Relaxed structures: amorphous Al56Ta32La12 oxide

A learned potential made each cell by melting and quenching, and DFT then relaxed it at 0 K.

A cell of the glass, with its volume free (Al19La4O62Ta11), relaxed in r2SCAN+rVV10:
96
Lattice="10.7076 0 0 0 10.7076 0 0 0 10.7076" pbc="T T T"
O 4.093 1.071 0.202
O 8.548 1.888 0.353
O 5.978 7.019 0.379
O 7.097 10.239 0.401
Ta 1.29 6.633 0.596
O 4.555 9.452 0.746
O 1.756 9.789 0.67
O 8.509 4.665 0.862
O 3.305 3.328 1.21
O 3.066 7.045 1.247
Al 9.165 8.446 1.193
Al 8.264 0.441 1.31
O 9.744 10.182 1.311
Al 3.205 10.672 1.265
O 1.143 4.972 1.446
O 0.015 7.661 1.368
O 5.994 3.299 1.548
Ta 4.763 7.775 1.53
Ta 1.406 3.077 1.589
Ta 8.35 3.105 1.931
Al 0.68 10.294 1.992
O 1.67 1.08 2.141
O 10.186 2.961 2.287
O 8.212 8.09 2.529
O 7.699 1.336 2.663
O 3.764 0.087 2.933
O 4.199 5.318 3.231
Ta 5.396 3.877 3.345
O 7.502 4.083 3.337
O 5.226 8.076 3.316
O 1.949 3.054 3.543
O 0.64 9.55 3.536
Al 2.849 1.46 3.637
O 4.475 2.353 3.849
O 1.854 6.894 4.146
Al 8.361 8.372 4.232
La 5.732 0.057 4.335
La 8.977 5.49 4.572
Al 3.135 5.781 4.624
O 0.206 4.413 4.73
O 8.049 9.992 4.696
O 7.291 7.098 4.878
O 9.894 7.752 4.932
Al 5.615 7.539 4.998
Ta 1.059 8.411 4.985
O 5.883 4.459 5.083
O 2.024 1.265 5.243
O 2.801 9.325 5.151
O 6.891 1.801 5.27
Ta 1.273 3.137 5.496
O 2.804 4.404 5.741
O 4.231 6.694 5.71
O 5.708 8.992 5.957
La 9.053 0.342 6.343
O 4.361 0.664 6.33
O 10.283 2.371 6.33
Ta 6.566 3.221 6.396
O 8.12 4.427 6.481
O 0.653 9.783 6.568
Ta 2.817 10.484 6.636
O 1.752 7.294 6.719
O 5.012 3.505 7.338
Al 3.577 7.142 7.349
Al 9.381 3.529 7.358
O 10.562 4.927 7.362
O 1.813 3.021 7.471
O 7.837 2.188 7.58
Al 3.348 3.997 7.578
Al 5.623 8.829 7.702
O 3.655 8.952 7.659
O 10.223 7.636 8.013
O 7.544 8.613 7.953
Ta 0.89 6.266 8.096
O 2.848 5.632 8.165
O 5.254 7.107 8.265
O 2.034 0.505 8.428
Al 8.634 7.469 8.638
O 8.827 0.25 8.935
O 5.895 10.045 8.945
Al 1.978 2.161 9.03
O 9.181 3.417 9.117
O 7.894 5.982 9.17
La 0.558 9.627 9.222
Al 8.075 1.934 9.345
O 3.439 3.104 9.25
Al 7.647 9.711 9.421
Al 6.099 6.17 9.518
O 1.65 7.498 9.602
O 6.239 1.846 9.892
O 5.46 4.628 9.914
O 0.017 5.699 9.932
Al 9.125 4.905 10.001
O 8.803 8.428 10.165
Al 5.524 0.162 10.423
O 1.078 2.397 10.527
Ta 4.813 3.048 10.649

A cell of the glass, with its volume free (Al19La4O62Ta11), relaxed in r2SCAN+rVV10:
96
Lattice="10.5198 0 0 0 10.5198 0 0 0 10.5198" pbc="T T T"
O 0.815 4.166 0.174
Ta 7.96 6.35 0.157
O 6.24 9.476 0.167
Al 4.693 10.365 0.305
Al 4.937 2.567 0.755
Ta 4.623 5.905 0.911
Al 9.754 3.487 1.064
O 8.926 5.073 1.219
O 6.484 5.379 1.209
O 0.472 6.932 1.201
Al 1.969 3.636 1.415
O 2.72 5.269 1.371
O 8.095 7.793 1.371
O 3.312 9.951 1.401
La 0.822 9.322 1.532
O 5.376 0.97 1.602
O 3.289 2.526 1.6
O 4.687 7.604 1.648
Al 7.081 9.161 1.658
O 8.305 2.783 1.965
O 7.98 0.138 2.063
O 0.522 3.167 2.324
O 5.941 3.17 2.302
Al 7.47 4.328 2.269
Al 6.972 1.621 2.353
Al 3.319 0.974 2.58
Al 3.813 8.716 2.773
O 1.57 0.738 2.888
O 4.635 5.229 2.995
O 2.197 7.977 2.963
O 6.693 9.038 3.394
O 9.719 9.016 3.355
Al 0.604 1.99 3.619
Al 4.861 3.579 3.641
O 7.809 5.13 3.723
O 4.009 10.264 3.706
O 9.581 1.254 3.991
Ta 8.503 10.25 3.964
O 3.887 2.182 4.059
O 6.876 1.378 4.206
O 4.353 7.819 4.275
La 8.933 6.77 4.368
Al 4.913 6.121 4.521
O 0.714 6.161 4.727
Ta 2.164 7.272 4.806
Al 6 8.602 4.996
O 0.876 2.864 5.125
O 5.776 3.962 5.115
O 3.374 5.71 5.324
O 6.349 6.86 5.341
O 1.454 8.907 5.293
Ta 4.073 0.681 5.438
O 7.918 9.175 5.509
O 8.621 3.12 5.835
Ta 6.897 2.499 5.854
O 2.353 0.676 5.992
O 5.114 9.75 6
Al 10.106 2.2 6.139
O 10.063 0.426 6.318
Al 1.059 9.999 6.582
O 4.994 1.898 6.695
La 2.009 4.228 6.779
O 9.094 6.306 6.79
O 7.457 0.912 6.861
O 2.006 7.213 7.044
O 10.234 8.822 7.322
Ta 8.491 9.969 7.443
La 6.462 5.887 7.486
O 0.17 2.586 7.743
O 6.719 3.344 7.73
O 4.376 4.578 7.735
O 4.73 7.55 7.84
Ta 10.333 7.019 7.96
O 2.91 2.47 8.14
O 7.203 8.762 8.136
O 2.191 9.925 8.074
Ta 4.777 2.964 8.515
Ta 2.99 8.08 8.482
O 0.855 5.506 8.583
O 9.176 0.29 8.947
Al 2.534 0.953 9.027
Al 10.275 1.671 9.177
Al 5.797 8.481 9.185
Al 7.677 3.258 9.291
O 7.841 4.986 9.251
O 9.195 7.203 9.437
O 1.282 7.859 9.505
O 4.196 9.291 9.465
O 4.115 1.296 9.873
O 6.122 6.855 9.911
O 6.274 2.485 9.987
O 9.174 2.728 10.045
O 3.33 6.632 9.952
O 1.134 1.047 10.063
O 4.477 4.076 10.322
Ta 1.453 6.044 10.492

A cell of the glass, with its volume free (Al20La5O65Ta11), relaxed in r2SCAN+rVV10:
101
Lattice="10.7544 0 0 0 10.7544 0 0 0 10.7544" pbc="T T T"
Al 1.784 4.707 0.06
Al 1.197 1.608 0.206
O 4.197 8.295 0.316
O 1.074 9.001 0.437
Al 2.469 7.766 0.485
O 8.568 0.737 0.847
Al 9.582 4.832 0.822
Ta 5.991 8.008 0.782
O 6.902 3.488 0.861
O 6.392 6.177 0.869
Al 8.768 9.734 0.926
O 1.603 3.159 0.957
O 2.701 5.924 0.995
O 9.579 3.126 1.161
O 4.764 1.608 1.287
Al 5.24 3.309 1.343
O 1.021 0.725 1.686
O 7.326 9.057 1.778
O 9.06 5.931 2.028
Al 0.928 9.686 2.088
O 2.221 8.299 2.317
O 9.892 9.025 2.257
Ta 8.548 1.995 2.391
Al 3.178 5.224 2.532
O 4.667 4.357 2.584
Al 4.36 0.904 2.791
O 5.268 7.473 2.773
Al 9.723 7.262 2.919
O 4.29 9.968 2.854
Ta 1.198 2.411 3.08
O 1.691 4.372 3.164
O 7.722 0.433 3.313
O 2.918 1.73 3.272
O 10.102 1.768 3.343
Ta 3.747 8.294 3.478
O 7.742 3.286 3.598
La 6.787 5.657 3.567
Al 8.109 9.432 3.753
O 1.199 10.126 3.805
O 3.056 6.37 3.877
O 8.331 7.657 3.925
O 5.37 1.621 3.976
O 0.138 6.636 4.062
Al 1.518 5.668 4.455
Al 6.504 0.609 4.807
O 1.23 2.496 4.938
O 6.67 9.58 4.905
O 9.394 9.858 5.077
O 4.006 8.568 5.333
Ta 0.603 10.132 5.545
La 3.665 2.469 5.59
O 5.958 4.04 5.554
O 8.096 5.28 5.604
O 7.873 1.32 5.737
Ta 7.844 3.27 5.677
O 6.135 6.809 5.653
O 9.748 3.311 5.777
O 1.888 4.772 5.905
Al 5.718 8.464 5.865
O 0.969 8.397 6.104
La 9.487 7.213 6.156
O 2.153 0.186 6.33
O 5.342 0.755 6.299
Al 8.735 10.646 6.72
Ta 0.504 3.707 6.811
O 10.417 0.524 6.971
Ta 6.512 5.46 7.086
O 10.71 5.547 7.281
O 4.487 5.754 7.408
O 8.614 8.997 7.383
O 1.747 2.418 7.53
O 7.521 3.648 7.533
O 5.541 8.906 7.558
La 2.907 8.219 7.661
O 4.344 2.834 7.835
O 7.665 6.653 7.927
Ta 5.574 0.016 7.994
O 7.522 0.408 8.024
Ta 1.672 0.61 8.271
O 3.588 10.544 8.274
O 10.282 3.584 8.542
O 1.047 9.589 8.502
Ta 4.121 4.387 8.724
Al 8.365 8.172 8.925
Al 10.097 5.398 8.992
O 9.926 7.206 9.012
O 5.985 4.963 9.114
O 2.327 4.608 9.164
La 8.72 2.041 9.439
O 5.637 0.972 9.635
O 0.203 1.196 9.594
O 1.94 7.423 9.552
Al 0.286 8.481 9.69
O 6.878 8.314 9.947
O 2.631 1.215 10.016
O 8.608 4.934 10.069
O 9.341 9.238 10.126
Al 4.262 1.681 10.346
O 4.353 3.501 10.538
Al 6.955 4.916 10.544
O 0.201 5.351 10.644

A cell of the glass, with its volume free (Al20La4O66Ta12), relaxed in r2SCAN+rVV10:
102
Lattice="10.8633 0 0 0 10.8633 0 0 0 10.8633" pbc="T T T"
O 3.463 5.747 0.031
O 2.906 3.4 0.089
O 0.414 4.085 0.336
Al 1.707 2.154 0.534
Ta 8.492 8.608 0.609
O 7.556 1.561 0.802
O 8.58 5.233 0.861
O 4.773 8.408 0.917
Al 5.61 9.888 0.913
O 5.197 2.839 1.017
O 5.784 5.538 1
O 2.383 0.533 1.131
O 10.371 0.606 1.075
O 2.173 8.402 1.141
Ta 0.986 9.765 1.069
O 10.271 8.664 1.325
O 7.275 9.737 1.353
Al 10.144 4.719 1.504
O 5.106 0.441 1.858
Ta 6.412 1.932 2.207
O 1.065 2.374 2.249
La 3.815 6.947 2.22
O 8.176 7.412 2.166
O 9.512 3.33 2.371
Ta 7.237 5.489 2.401
Al 3.473 0.62 2.515
Ta 9.966 1.613 2.665
O 10.77 5.942 2.675
O 6.844 3.692 2.786
O 2.499 4.929 2.829
O 0.925 10.074 3.149
O 8.134 1.024 3.186
Al 2.085 3.282 3.342
Al 9.446 6.998 3.337
O 5.786 6.352 3.483
O 3.623 10.058 3.519
O 3.392 2.12 3.593
O 8.458 5.631 3.827
Al 1.191 5.587 3.86
O 5.858 1.528 4.187
O 10.137 8.129 4.448
O 10.444 1.459 4.483
O 1.082 3.978 4.646
O 1.749 7.105 4.558
O 6.272 9.847 4.644
Al 7.3 0.569 4.722
Ta 0.853 9.095 4.719
Al 4.415 2.011 5.112
O 4.348 7.903 5.102
Ta 4.38 9.823 5.203
Ta 5.63 6.251 5.397
O 6.594 4.737 5.527
O 8.449 10.335 5.704
O 3.623 0.603 5.85
O 8.039 1.829 5.909
O 2.463 9.088 5.906
O 0.274 10.405 5.926
O 3.917 5.696 6.005
Al 2.872 7.209 6.022
Ta 9.73 0.99 6.231
O 6.734 7.533 6.28
Al 7.134 9.278 6.291
Al 0.877 3.764 6.444
O 5.021 2.869 6.476
O 0.166 5.351 6.642
O 2.357 2.885 6.765
O 5.688 10.229 6.918
O 10.582 2.51 7.044
La 7.144 3.628 7.352
O 2.073 7.036 7.599
Al 3.797 3.203 7.692
La 1.848 0.536 7.782
O 7.773 8.955 7.941
O 10.004 0.132 8.083
O 10.289 7.908 8.216
O 7.399 5.766 8.274
Ta 0.396 6.293 8.295
Al 6.885 7.422 8.312
O 3.486 10.046 8.445
Ta 5.122 0.28 8.543
Al 9.366 9.352 8.488
O 5.209 7.576 8.636
O 3.826 1.685 8.655
O 6.64 1.561 8.751
O 1.281 4.318 8.786
O 4.608 4.266 8.823
O 9.711 4.962 9.181
Al 10.674 3.433 9.5
La 3.354 7.983 9.633
O 9.279 2.23 9.718
O 0.812 1.832 9.864
Al 8.123 5.443 9.906
Al 10.233 0.615 10.019
Al 7.559 2.265 10.092
O 6.966 3.941 10.053
O 1.158 6.505 10.058
O 9.08 9.96 10.141
O 0.815 10.123 10.091
O 5.574 10.377 10.122
O 7.897 7.332 10.179
Al 1.896 4.897 10.431
Ta 4.807 4.294 10.712

A cell of the glass, with its volume free (Al21La4O65Ta11), relaxed in r2SCAN+rVV10:
101
Lattice="10.8069 0 0 0 10.8069 0 0 0 10.8069" pbc="T T T"
O 6.126 1.713 0.016
Ta 1.669 3.137 0.161
O 0.245 4.327 0.225
O 6.689 9.871 0.292
O 9.076 0.605 0.472
O 0.726 9.88 0.775
Al 7.309 0.624 0.974
Al 6.314 3.232 1.028
Al 9.48 4.693 0.994
O 6.892 6.876 1.255
O 9.129 8.398 1.32
Al 2.161 9.016 1.396
O 2.215 7.314 1.662
Ta 7.096 8.708 1.693
O 7.695 4.284 1.756
O 2.47 4.669 1.752
Ta 9.969 10.183 1.867
O 1.682 2.349 2.014
O 10.254 5.992 2.069
O 9.788 3.289 2.17
Al 1.249 5.987 2.217
O 7.033 1.943 2.27
O 4.843 3.184 2.274
La 4.617 6.222 2.258
O 5.314 8.598 2.429
O 8.013 10.361 2.418
Al 9.53 7.421 2.837
O 2.816 9.823 2.839
Al 0.172 2.308 3.047
O 10.736 0.56 3.086
Ta 2.926 3.414 3.321
O 10.586 8.8 3.322
Ta 8.171 3.285 3.443
O 7.802 7.844 3.442
Al 5.518 1.832 3.478
O 5.386 0.086 3.604
O 6.179 5.626 3.861
Ta 4.269 9.398 3.883
O 1.267 6.138 3.991
O 3.437 4.941 4.216
O 4.118 7.452 4.241
O 9.544 2.372 4.324
O 1.249 3.103 4.309
O 3.905 2.07 4.388
O 6.714 2.555 4.649
O 8.444 4.692 4.722
O 9.574 6.866 4.65
Ta 7.52 6.467 4.755
Al 2.709 6.604 4.946
O 2.012 8.316 5.257
Ta 10.73 8.481 5.342
La 10.782 4.947 5.642
O 9.245 9.511 5.822
O 4.21 9.737 5.885
La 10.655 1.194 6.07
Al 3.71 1.803 6.185
O 6.908 7.222 6.293
Al 6.929 2.019 6.355
Al 2.466 9.642 6.436
O 0.712 9.905 6.406
O 8.337 1.075 6.635
O 5.358 1.244 6.612
O 3.041 3.358 6.609
O 2.334 5.934 6.662
O 2.513 0.665 6.791
O 0.113 7.195 6.773
O 10.375 3.166 7.124
Al 8.632 10.214 7.404
Al 5.198 10.345 7.372
O 7.231 3.414 7.488
O 6.884 9.876 7.464
O 9.222 5.352 7.755
Al 6.878 8.102 7.832
Ta 3.345 4.626 7.931
O 5.081 5.294 7.888
Al 8.956 3.596 8.05
Al 1.491 7.176 7.951
O 2.418 8.746 8.032
O 5.105 8.428 8.167
O 8.735 8.469 8.212
O 9.901 0.221 8.49
Al 6.03 4.017 8.648
O 4.664 2.959 8.718
O 4.378 0.103 8.845
O 2.815 6.444 8.991
O 7.168 6.823 9.013
Ta 9.314 6.786 8.95
O 0.291 7.143 9.312
La 1.908 0.009 9.362
O 2.363 3.997 9.412
Ta 3.93 7.882 9.509
O 8.856 2.882 9.614
Al 9.69 1.387 9.796
Al 4.66 1.554 9.785
O 0.561 1.781 10.207
O 6.259 4.395 10.401
O 8.743 5.779 10.534
Al 6.834 6.081 10.529
O 3.119 1.708 10.616
O 4.969 6.806 10.576
O 3.145 9.146 10.711

A cell of the glass, with its volume free (Al20La4O66Ta12), relaxed in r2SCAN+rVV10:
102
Lattice="10.8656 0 0 0 10.8656 0 0 0 10.8656" pbc="T T T"
O 1.915 4.22 0.008
O 6.875 5.957 0.182
O 9.807 10.313 0.224
O 1.482 1.037 0.522
Al 10.544 1.147 0.474
O 0.237 8.044 0.488
O 8.647 4.336 0.739
O 6.513 10.172 0.676
La 2.506 8.088 0.908
O 3.736 5.997 1.027
Al 3.133 1.472 1.07
O 3.907 3.091 1.277
Al 5.664 2.886 1.371
Ta 10.195 9.224 1.747
Ta 2.385 4.694 1.767
Al 7.444 5.315 1.825
O 10.039 1.416 2.148
Al 5.753 10.818 2.077
O 4.019 0.457 2.224
O 1.003 5.994 2.164
O 6.417 1.56 2.295
O 9.421 7.604 2.404
O 0.977 9.791 2.381
O 6.405 4.009 2.452
Al 4.685 6.358 2.52
O 6.41 6.607 2.645
O 3.853 7.882 2.795
O 1.568 3.437 2.851
Al 10.27 6.138 2.908
O 8.955 10.061 3.05
O 8.761 5.208 3.085
O 3.688 5.117 3.357
O 5.816 9.693 3.383
Al 6.519 2.688 3.773
Ta 9.535 0.986 3.875
O 1.983 1.107 3.91
Al 3.76 0.871 4.037
La 7.506 8.251 3.978
O 4.706 2.604 4.059
Al 4.409 8.879 4.108
Al 1.449 10.188 4.104
Al 1.256 2.626 4.37
O 1.072 8.402 4.464
O 3.153 9.981 4.454
O 7.842 1.528 4.585
O 10.382 2.555 4.595
Al 3.922 4.035 4.729
O 10.153 6.276 4.702
O 7.377 3.78 4.945
Al 8.557 5.188 4.881
O 10.736 10.741 4.943
O 5.247 7.852 5.237
O 4.895 0.591 5.335
O 2.426 3.395 5.471
O 7.368 6.326 5.562
O 4.887 4.978 5.825
Ta 10.86 7.767 5.769
O 9.069 8.47 6.014
O 6.933 10.344 6.292
Ta 8.172 2.726 6.423
O 9.242 4.455 6.393
Ta 5.7 6.493 6.517
O 1.308 1.366 6.655
O 9.354 1.342 6.897
O 0.782 6.611 7.018
Ta 5.459 0.505 7.051
O 0.56 9.205 7.074
Ta 10.863 0.185 7.219
O 6.6 2.21 7.185
Al 2.451 2.705 7.187
Al 7.894 9.222 7.16
O 3.747 7.062 7.366
O 4.06 1.947 7.532
O 4.241 9.924 7.584
O 6.735 7.975 7.664
O 2.767 4.44 7.873
Al 2.241 6.089 7.903
Al 9.484 4.993 8.057
O 5.968 5.641 8.34
O 9.03 9.926 8.338
O 8.422 3.586 8.491
O 8.733 6.424 8.716
Ta 3.741 8.517 8.706
O 0.143 4.829 8.806
O 1.896 2.349 8.93
O 6.482 10.855 8.855
O 0.56 0.167 8.994
La 10.494 8.14 9.201
O 2.171 7.267 9.274
La 4.282 3.432 9.389
Ta 6.919 6.926 9.488
Al 2.184 0.643 9.701
Al 0.832 3.535 9.701
O 5.109 7.945 9.82
O 2.698 9.7 9.86
Ta 7.702 10.366 10.122
O 8.024 8.428 10.199
O 3.786 1.244 10.316
Ta 8.3 3.099 10.33
O 10.333 2.613 10.367
O 6.365 3.068 10.626
O 8.312 1.25 10.712
